Relaxed point defects in Na14Li (P42/mnm)

Each is one defect in a periodic cell, named by the atoms that it adds and removes. Nearby atoms may have rearranged, and its site needn't be the most stable one. Unless it was free, the lattice is the bulk crystal's, which may come from another functional.

Cu in place of one Na atom (CuLi4Na55), relaxed in r2SCAN:
60
Lattice="0 0 13.4865 0 -12.8041 -6.7433 12.8041 0 6.7433" pbc="T T T"
Na 2.283 -10.642 -1.747
Na 5.773 -11.237 -0.056
Na 9.465 -11.9 0.017
Na 5.204 -7.688 -0.014
Na 1.722 -6.993 -0.035
Na 0.801 -3.408 0.139
Na 2.309 -10.651 1.616
Na 8.73 -8.66 1.699
Na 4.12 -4.083 1.742
Na 1.207 -1.065 3.138
Na 5.567 -9.721 3.325
Na 7.317 -3.105 3.315
Na 4.716 -0.521 3.284
Na 8.062 -12.368 3.423
Na 11.491 -11.487 3.357
Na 12.36 -8.057 3.442
Na 3.102 -7.2 3.374
Li 6.439 -6.428 3.37
Na 9.711 -5.594 3.425
Na 0.739 -4.285 4.243
Na 2.275 -10.439 4.99
Na 8.706 -8.759 5.063
Na 4.352 -4.248 5.137
Na 10.505 -2.289 5.113
Na 3 -1.238 6.5
Na 5.94 -11.149 6.71
Na 5.106 -7.683 6.735
Na 11.115 -6.018 6.737
Na 6.824 -1.729 6.709
Li 0.018 -0.428 6.704
Na 9.532 -12.045 6.775
Na 12.022 -9.68 6.759
Na 1.706 -6.547 6.842
Na 7.663 -5.192 6.769
Cu 0.555 -3.056 7.144
Na 2.308 -10.454 8.352
Na 8.748 -8.703 8.442
Na 3.74 -4.009 8.434
Na 10.493 -2.22 8.498
Na 1.176 -1.302 9.85
Na 0.465 -4.614 9.921
Na 4.649 -0.495 9.913
Li 6.4 -6.397 10.048
Na 8.133 -12.346 10.118
Na 11.578 -11.448 10.142
Na 5.598 -9.73 10.099
Na 12.413 -7.878 10.06
Na 3.115 -7.275 10.121
Na 7.182 -3.126 10.075
Na 9.788 -5.501 10.169
Na 8.718 -8.627 11.795
Na 4.132 -4.197 11.818
Na 10.669 -2.346 11.921
Na 3.268 -0.853 13.294
Li 12.775 -12.748 13.391
Na 6.91 -1.74 13.444
Na 11.999 -9.303 13.467
Na 7.712 -5.199 13.481
Na 11.288 -5.559 13.624
Na 10.681 -2.323 15.208

Cu in place of one Li atom (CuLi3Na56), relaxed in r2SCAN:
60
Lattice="0 0 13.4865 0 -12.8041 -6.7433 12.8041 0 6.7433" pbc="T T T"
Cu 0.005 -12.801 -6.392
Na 2.317 -10.49 -1.675
Li 0.004 -12.801 -0.035
Na 9.741 -12.037 0.002
Na 6.036 -11.112 0.001
Na 5.147 -7.659 -0.004
Na 1.694 -6.77 0.002
Na 0.77 -3.066 0.003
Na 2.298 -10.508 1.692
Na 8.729 -8.723 1.686
Na 4.083 -4.078 1.687
Na 11.605 -11.598 3.228
Na 1.208 -1.201 3.229
Na 8.115 -12.298 3.336
Na 12.304 -8.108 3.337
Li 6.406 -6.4 3.35
Na 0.508 -4.691 3.337
Na 4.698 -0.502 3.338
Na 5.543 -9.719 3.395
Na 3.086 -7.263 3.395
Na 9.725 -5.537 3.393
Na 7.268 -3.081 3.393
Na 8.673 -8.667 5.05
Na 2.162 -10.645 5.086
Na 4.139 -4.133 5.051
Na 10.649 -2.158 5.085
Na 9.475 -11.967 6.724
Na 5.846 -11.124 6.746
Na 11.974 -9.468 6.725
Na 5.156 -7.65 6.743
Na 1.681 -6.959 6.747
Na 11.13 -5.838 6.745
Na 7.655 -5.151 6.741
Na 0.839 -3.33 6.725
Na 6.968 -1.676 6.745
Na 3.338 -0.832 6.727
Na 2.15 -10.656 8.436
Na 8.679 -8.672 8.431
Na 4.133 -4.128 8.432
Na 10.663 -2.143 8.436
Na 8.104 -12.306 10.144
Na 11.571 -11.565 10.114
Na 5.543 -9.719 10.099
Na 12.312 -8.097 10.145
Na 3.086 -7.263 10.1
Na 9.725 -5.536 10.098
Na 0.5 -4.702 10.145
Na 7.269 -3.081 10.098
Na 1.241 -1.235 10.118
Na 4.709 -0.494 10.146
Li 6.406 -6.4 10.154
Na 8.732 -8.725 11.798
Na 4.081 -4.074 11.799
Na 10.496 -2.31 11.811
Na 12.043 -9.731 13.489
Na 11.118 -6.027 13.486
Na 7.664 -5.142 13.481
Na 6.779 -1.687 13.487
Na 3.075 -0.763 13.491
Na 10.514 -2.291 15.178
